Relaxed structures: CsBiSeTe

In CsBiSeTe, every Bi atom was replaced by In, La or Lu. Each began in the structure of CsBiSeTe, and the atoms and the lattice relaxed within its symmetry.

CsBiSeTe (Pmm2), unstable to distortion according to a learned potential, relaxed in LDA (VASP):
{"group": "Pmm2", "cell": {"a": 4.549, "b": 4.761, "c": 8.65}, "sites": [["Bi", "1a", 0, 0, 0.0144], ["Cs", "1d", 0.5, 0.5, 0.4767], ["Se", "1b", 0, 0.5, 0.1857], ["Te", "1c", 0.5, 0, 0.7933]]}

CsInSeTe (Pmm2), unstable to distortion according to a learned potential, relaxed in LDA (VASP):
{"group": "Pmm2", "cell": {"a": 4.207, "b": 4.464, "c": 8.646}, "sites": [["Cs", "1d", 0.5, 0.5, 0.5268], ["In", "1a", 0, 0, 0.997], ["Se", "1c", 0.5, 0, 0.819], ["Te", "1b", 0, 0.5, 0.187]]}

CsLaSeTe (Pmm2), unstable to distortion according to a learned potential, relaxed in LDA (VASP):
{"group": "Pmm2", "cell": {"a": 4.659, "b": 4.94, "c": 8.56}, "sites": [["Cs", "1d", 0.5, 0.5, 0.5263], ["La", "1a", 0, 0, 0.9948], ["Se", "1c", 0.5, 0, 0.8064], ["Te", "1b", 0, 0.5, 0.2024]]}

CsLuSeTe (Pmm2), unstable to distortion according to a learned potential, relaxed in LDA (VASP):
{"group": "Pmm2", "cell": {"a": 4.364, "b": 4.64, "c": 8.488}, "sites": [["Cs", "1d", 0.5, 0.5, 0.5261], ["Lu", "1a", 0, 0, 0.9953], ["Se", "1c", 0.5, 0, 0.82], ["Te", "1b", 0, 0.5, 0.1885]]}

CsInSeTe (Pmm2), held on the lattice of CsBiSeTe, relaxed in PBE (GPAW):
{"group": "Pmm2", "cell": {"a": 4.806, "b": 4.879, "c": 8.798}, "sites": [["Cs", "1d", 0.5, 0.5, 0.4722], ["In", "1a", 0, 0, 0.0067], ["Se", "1b", 0, 0.5, 0.168], ["Te", "1c", 0.5, 0, 0.8231]]}

CsInSeTe (Pmm2), held on the lattice of CsBiSeTe, relaxed in LDA (VASP):
{"group": "Pmm2", "cell": {"a": 4.548, "b": 4.76, "c": 8.651}, "sites": [["Cs", "1d", 0.5, 0.5, 0.4749], ["In", "1a", 0, 0, 0.0084], ["Se", "1b", 0, 0.5, 0.1687], ["Te", "1c", 0.5, 0, 0.8181]]}
